Relaxed point defects in HfRhSi (Pnma)

Each is one defect in a periodic cell, named by the atoms that it adds and removes. Nearby atoms may have rearranged, and its site needn't be the most stable one. Unless it was free, the lattice is the bulk crystal's, which may come from another functional.

Co in place of one Rh atom (CoHf16Rh15Si16), relaxed in PBEsol:
48
Lattice="-6.4539 0 7.3724 -6.4539 0 -7.3724 6.4539 -7.7657 0" pbc="T T T"
Si -1.767 -4.85 -6.499
Hf 0.131 -6.792 -6
Hf -3.1 -2.894 -5.043
Si -4.999 -0.912 -4.502
Rh -0.955 -4.859 -4.157
Rh -7.409 -0.96 -4.157
Co 0.936 -6.792 -3.201
Rh -5.484 -2.906 -3.204
Si -1.417 -6.792 -2.823
Si -7.91 -2.914 -2.816
Si -1.456 -2.904 -2.816
Hf -3.348 -4.853 -2.324
Hf -9.801 -0.965 -2.323
Hf -3.352 -0.957 -2.328
Hf -6.581 -4.858 -1.354
Hf -0.113 -4.869 -1.381
Hf -6.566 -0.95 -1.381
Si -4.682 -6.792 -0.862
Si 1.752 -6.792 -0.928
Si -4.68 -2.91 -0.866
Rh -2.255 -6.792 -0.483
Rh 4.185 -6.792 -0.482
Rh -8.712 -2.906 -0.479
Rh -2.258 -2.913 -0.479
Rh -4.187 -4.85 0.494
Rh 2.266 -4.856 0.475
Rh -10.642 -0.968 0.495
Rh -4.188 -0.963 0.476
Si -1.757 -4.853 0.867
Si -8.211 -0.966 0.866
Si -1.767 -0.968 0.872
Hf 0.148 -6.792 1.345
Hf -6.314 -2.934 1.368
Hf 0.14 -2.884 1.368
Hf -3.107 -6.792 2.34
Hf 3.364 -6.792 2.334
Hf -3.1 -2.924 2.329
Si 1.467 -4.847 2.813
Si -4.987 -0.972 2.814
Si -4.999 -4.906 2.869
Rh -0.949 -4.85 3.202
Rh -7.403 -0.968 3.201
Rh 0.975 -6.792 4.165
Rh -5.484 -2.913 4.168
Si -1.455 -6.792 4.548
Hf -3.353 -4.861 5.044
Hf -6.58 -0.96 6.018
Si -4.68 -2.909 6.506
